Relaxed structures from a DFT study of CHCHCHCHCH adsorbed on Rh(111)

They can include metastable forms and reference structures, such as a clean host or a free molecule. Learned potentials proposed many of the starting structures, and made any amorphous part.

A slab (C5H5Rh64), relaxed in rev-vdW-DF2 with the first 32 atoms held:
74
Lattice="10.7803 0 0 -5.3901 9.336 0 0 0 22.5" pbc="T T F"
Rh 0 1.556 6
Rh 2.695 1.556 6
Rh 5.39 1.556 6
Rh 8.085 1.556 6
Rh -1.347 3.89 6
Rh 1.347 3.89 6
Rh 4.043 3.89 6
Rh 6.738 3.89 6
Rh -2.695 6.224 6
Rh 0 6.224 6
Rh 2.695 6.224 6
Rh 5.39 6.224 6
Rh -4.043 8.558 6
Rh -1.348 8.558 6
Rh 1.348 8.558 6
Rh 4.043 8.558 6
Rh 1.347 0.778 8.2
Rh 4.043 0.778 8.2
Rh 6.738 0.778 8.2
Rh 9.433 0.778 8.2
Rh 0 3.112 8.2
Rh 2.695 3.112 8.2
Rh 5.39 3.112 8.2
Rh 8.085 3.112 8.2
Rh -1.347 5.446 8.2
Rh 1.347 5.446 8.2
Rh 4.043 5.446 8.2
Rh 6.738 5.446 8.2
Rh -2.695 7.78 8.2
Rh 0 7.78 8.2
Rh 2.695 7.78 8.2
Rh 5.39 7.78 8.2
Rh 10.775 0.002 10.361
Rh 1.35 2.344 10.358
Rh 4.048 2.332 10.375
Rh 6.727 2.325 10.375
Rh 9.425 2.338 10.356
Rh -0.003 4.697 10.387
Rh 2.685 4.674 10.358
Rh 5.381 4.673 10.36
Rh 8.079 4.676 10.36
Rh -4.042 7.005 10.365
Rh -1.337 7.013 10.384
Rh 1.341 7.01 10.381
Rh 4.027 7.004 10.365
Rh -2.683 9.329 10.369
Rh 0.002 9.328 10.354
Rh 2.678 9.326 10.387
Rh -0.005 1.566 12.522
Rh 2.657 1.581 12.521
Rh 8.105 1.579 12.53
Rh -1.367 3.877 12.523
Rh 1.341 3.875 12.518
Rh 4.03 3.912 12.527
Rh 6.725 3.89 12.526
Rh -2.743 6.208 12.524
Rh 5.391 6.224 12.528
Rh -4.057 8.569 12.526
Rh 4.079 8.583 12.525
Rh 5.382 1.576 12.565
Rh 2.72 6.236 12.605
Rh -1.405 8.576 12.605
Rh -0.051 6.168 12.689
Rh 1.409 8.568 12.766
C 0.009 9.217 14.066
C 1.983 7.233 14.216
H 5.448 0.886 14.577
C 0.872 6.393 14.648
C -0.486 6.838 14.745
C -0.865 8.245 14.66
H 2.745 7.527 14.954
H 1.117 5.457 15.165
H -1.191 6.178 15.259
H -1.661 8.576 15.338

A slab (C5H5Rh64), relaxed in rev-vdW-DF2 with the first 32 atoms held:
74
Lattice="10.7803 0 0 -5.3901 9.336 0 0 0 22.5" pbc="T T F"
Rh 0 1.556 6
Rh 2.695 1.556 6
Rh 5.39 1.556 6
Rh 8.085 1.556 6
Rh -1.347 3.89 6
Rh 1.347 3.89 6
Rh 4.043 3.89 6
Rh 6.738 3.89 6
Rh -2.695 6.224 6
Rh 0 6.224 6
Rh 2.695 6.224 6
Rh 5.39 6.224 6
Rh -4.043 8.558 6
Rh -1.348 8.558 6
Rh 1.348 8.558 6
Rh 4.043 8.558 6
Rh 1.347 0.778 8.2
Rh 4.043 0.778 8.2
Rh 6.738 0.778 8.2
Rh 9.433 0.778 8.2
Rh 0 3.112 8.2
Rh 2.695 3.112 8.2
Rh 5.39 3.112 8.2
Rh 8.085 3.112 8.2
Rh -1.347 5.446 8.2
Rh 1.347 5.446 8.2
Rh 4.043 5.446 8.2
Rh 6.738 5.446 8.2
Rh -2.695 7.78 8.2
Rh 0 7.78 8.2
Rh 2.695 7.78 8.2
Rh 5.39 7.78 8.2
Rh 2.686 0.001 10.362
Rh 5.389 0.001 10.355
Rh 1.347 2.338 10.363
Rh 6.739 2.332 10.364
Rh 9.429 2.328 10.359
Rh 4.045 2.355 10.386
Rh 0.002 4.674 10.36
Rh 2.692 4.683 10.375
Rh 5.384 4.679 10.361
Rh 8.077 4.672 10.356
Rh -1.347 7.004 10.364
Rh 1.356 7.008 10.375
Rh 4.031 7.005 10.38
Rh 6.72 7 10.38
Rh 2.695 9.322 10.38
Rh 5.371 9.329 10.387
Rh 5.402 1.537 12.526
Rh 0.01 1.573 12.527
Rh 2.705 1.562 12.528
Rh 8.082 1.582 12.526
Rh -1.353 3.885 12.524
Rh 1.307 3.877 12.53
Rh 6.761 3.872 12.52
Rh -2.691 6.22 12.528
Rh -0.046 6.202 12.53
Rh -4.007 8.578 12.517
Rh -1.349 8.562 12.523
Rh 4.034 3.865 12.562
Rh 5.442 6.215 12.613
Rh 1.328 8.543 12.599
Rh 4.093 8.611 12.69
Rh 2.635 6.218 12.767
C 4.013 5.558 14.078
C 2.063 7.563 14.216
H 3.963 4.559 14.592
C 4.897 6.528 14.662
C 4.53 7.94 14.741
C 3.175 8.394 14.656
H 1.29 7.274 14.945
H 5.245 8.594 15.25
H 2.936 9.334 15.172
H 5.685 6.194 15.347

A slab (C5H5Rh64), relaxed in rev-vdW-DF2 with the first 32 atoms held:
74
Lattice="10.7803 0 0 -5.3901 9.336 0 0 0 22.5" pbc="T T F"
Rh 0 1.556 6
Rh 2.695 1.556 6
Rh 5.39 1.556 6
Rh 8.085 1.556 6
Rh -1.347 3.89 6
Rh 1.347 3.89 6
Rh 4.043 3.89 6
Rh 6.738 3.89 6
Rh -2.695 6.224 6
Rh 0 6.224 6
Rh 2.695 6.224 6
Rh 5.39 6.224 6
Rh -4.043 8.558 6
Rh -1.348 8.558 6
Rh 1.348 8.558 6
Rh 4.043 8.558 6
Rh 1.347 0.778 8.2
Rh 4.043 0.778 8.2
Rh 6.738 0.778 8.2
Rh 9.433 0.778 8.2
Rh 0 3.112 8.2
Rh 2.695 3.112 8.2
Rh 5.39 3.112 8.2
Rh 8.085 3.112 8.2
Rh -1.347 5.446 8.2
Rh 1.347 5.446 8.2
Rh 4.043 5.446 8.2
Rh 6.738 5.446 8.2
Rh -2.695 7.78 8.2
Rh 0 7.78 8.2
Rh 2.695 7.78 8.2
Rh 5.39 7.78 8.2
Rh 2.693 0.003 10.364
Rh 5.404 0.012 10.378
Rh 8.084 0.008 10.377
Rh 10.765 0.002 10.366
Rh 1.346 2.339 10.36
Rh 4.06 2.336 10.365
Rh 6.739 2.338 10.37
Rh 9.422 2.332 10.376
Rh -0.004 4.676 10.359
Rh 2.704 4.682 10.364
Rh 5.391 4.667 10.37
Rh 8.075 4.659 10.374
Rh -1.351 7.006 10.361
Rh 1.349 7.037 10.395
Rh 4.037 7.009 10.367
Rh 6.73 7.002 10.363
Rh 0.048 1.583 12.522
Rh 2.677 1.564 12.521
Rh -1.313 3.917 12.523
Rh 1.354 3.906 12.525
Rh 4.023 3.907 12.523
Rh -2.711 6.219 12.531
Rh -0.011 6.219 12.528
Rh 2.694 6.216 12.526
Rh 5.39 6.224 12.536
Rh -1.399 8.533 12.522
Rh -4.047 8.555 12.529
Rh 5.318 1.546 12.567
Rh 4.049 8.572 12.621
Rh 8.17 1.589 12.722
Rh 6.736 3.862 12.654
Rh 1.292 8.532 12.667
C 8.662 0.251 14.202
C 7.123 2.561 14.187
C 5.998 1.692 14.561
C 2.048 8.916 14.64
C 6.177 0.257 14.724
H 9.42 0.516 14.957
H 7.665 3.106 14.981
H 5.193 2.128 15.172
H 2.145 7.989 15.22
H -0.034 9.056 15.209

A slab (C5H5Rh64), relaxed in rev-vdW-DF2 with the first 32 atoms held:
74
Lattice="10.7803 0 0 -5.3901 9.336 0 0 0 22.5" pbc="T T F"
Rh 0 1.556 6
Rh 2.695 1.556 6
Rh 5.39 1.556 6
Rh 8.085 1.556 6
Rh -1.347 3.89 6
Rh 1.347 3.89 6
Rh 4.043 3.89 6
Rh 6.738 3.89 6
Rh -2.695 6.224 6
Rh 0 6.224 6
Rh 2.695 6.224 6
Rh 5.39 6.224 6
Rh -4.043 8.558 6
Rh -1.348 8.558 6
Rh 1.348 8.558 6
Rh 4.043 8.558 6
Rh 1.347 0.778 8.2
Rh 4.043 0.778 8.2
Rh 6.738 0.778 8.2
Rh 9.433 0.778 8.2
Rh 0 3.112 8.2
Rh 2.695 3.112 8.2
Rh 5.39 3.112 8.2
Rh 8.085 3.112 8.2
Rh -1.347 5.446 8.2
Rh 1.347 5.446 8.2
Rh 4.043 5.446 8.2
Rh 6.738 5.446 8.2
Rh -2.695 7.78 8.2
Rh 0 7.78 8.2
Rh 2.695 7.78 8.2
Rh 5.39 7.78 8.2
Rh 2.696 0.004 10.366
Rh 5.394 0.002 10.358
Rh 8.068 0.01 10.367
Rh 10.765 0.009 10.368
Rh 1.34 2.339 10.362
Rh 4.053 2.335 10.385
Rh 6.731 2.338 10.383
Rh 9.416 2.344 10.367
Rh -0.008 4.674 10.36
Rh 2.693 4.67 10.376
Rh 5.395 4.659 10.385
Rh 8.086 4.665 10.358
Rh -1.357 7.008 10.378
Rh 1.339 7.006 10.36
Rh 4.035 7.007 10.362
Rh 6.735 7 10.366
Rh -0.016 1.563 12.531
Rh 2.65 1.573 12.527
Rh 1.323 3.899 12.536
Rh 4.011 3.909 12.535
Rh 0.005 6.222 12.51
Rh 2.676 6.242 12.536
Rh -2.713 6.261 12.544
Rh 5.353 6.256 12.527
Rh -4.067 8.573 12.523
Rh -1.388 8.557 12.545
Rh 4.029 8.569 12.531
Rh 5.325 1.56 12.634
Rh 8.066 1.568 12.573
Rh -1.321 3.891 12.636
Rh 6.702 3.946 12.634
Rh 1.361 8.536 12.636
C 5.734 0.039 14.139
C 8.224 4.355 14.137
C 7.362 1.976 14.527
C 6.043 1.321 14.673
C 7.269 3.446 14.672
H -2.464 5.337 14.656
H -0.459 8.803 14.658
H 8.223 1.48 15.017
H 5.347 1.764 15.404
H 6.537 3.826 15.403

A slab (C5H5Rh64), relaxed in rev-vdW-DF2 with the first 32 atoms held:
74
Lattice="10.7803 0 0 -5.3901 9.336 0 0 0 22.5" pbc="T T F"
Rh 0 1.556 6
Rh 2.695 1.556 6
Rh 5.39 1.556 6
Rh 8.085 1.556 6
Rh -1.347 3.89 6
Rh 1.347 3.89 6
Rh 4.043 3.89 6
Rh 6.738 3.89 6
Rh -2.695 6.224 6
Rh 0 6.224 6
Rh 2.695 6.224 6
Rh 5.39 6.224 6
Rh -4.043 8.558 6
Rh -1.348 8.558 6
Rh 1.348 8.558 6
Rh 4.043 8.558 6
Rh 1.347 0.778 8.2
Rh 4.043 0.778 8.2
Rh 6.738 0.778 8.2
Rh 9.433 0.778 8.2
Rh 0 3.112 8.2
Rh 2.695 3.112 8.2
Rh 5.39 3.112 8.2
Rh 8.085 3.112 8.2
Rh -1.347 5.446 8.2
Rh 1.347 5.446 8.2
Rh 4.043 5.446 8.2
Rh 6.738 5.446 8.2
Rh -2.695 7.78 8.2
Rh 0 7.78 8.2
Rh 2.695 7.78 8.2
Rh 5.39 7.78 8.2
Rh 5.39 0.002 10.362
Rh 1.338 2.33 10.363
Rh 6.727 2.337 10.364
Rh 9.426 2.328 10.36
Rh 4.03 2.356 10.384
Rh -0.004 4.671 10.356
Rh 2.691 4.679 10.363
Rh 5.384 4.684 10.377
Rh 8.072 4.674 10.359
Rh -1.355 7.005 10.365
Rh 1.356 7.001 10.378
Rh 4.044 7.006 10.381
Rh 6.721 7.007 10.376
Rh -2.704 9.335 10.358
Rh 2.706 9.328 10.384
Rh 5.379 9.321 10.382
Rh 2.667 1.537 12.524
Rh -0.013 1.579 12.523
Rh 5.364 1.562 12.527
Rh 8.057 1.577 12.529
Rh -1.352 3.887 12.522
Rh 1.312 3.874 12.517
Rh 6.767 3.873 12.533
Rh -2.663 6.195 12.533
Rh -0.019 6.223 12.526
Rh -1.364 8.561 12.521
Rh 1.294 8.583 12.52
Rh 4.041 3.864 12.564
Rh 2.63 6.227 12.614
Rh -4.043 8.536 12.589
Rh 3.973 8.615 12.695
Rh 5.438 6.208 12.762
C 4.046 5.56 14.072
C 6.011 7.55 14.214
H 4.089 4.557 14.583
C 3.171 6.534 14.662
C 3.548 7.944 14.746
C 4.907 8.387 14.66
H -3.988 7.266 14.937
H 5.157 9.323 15.176
H 2.381 6.202 15.347
H 2.841 8.599 15.263
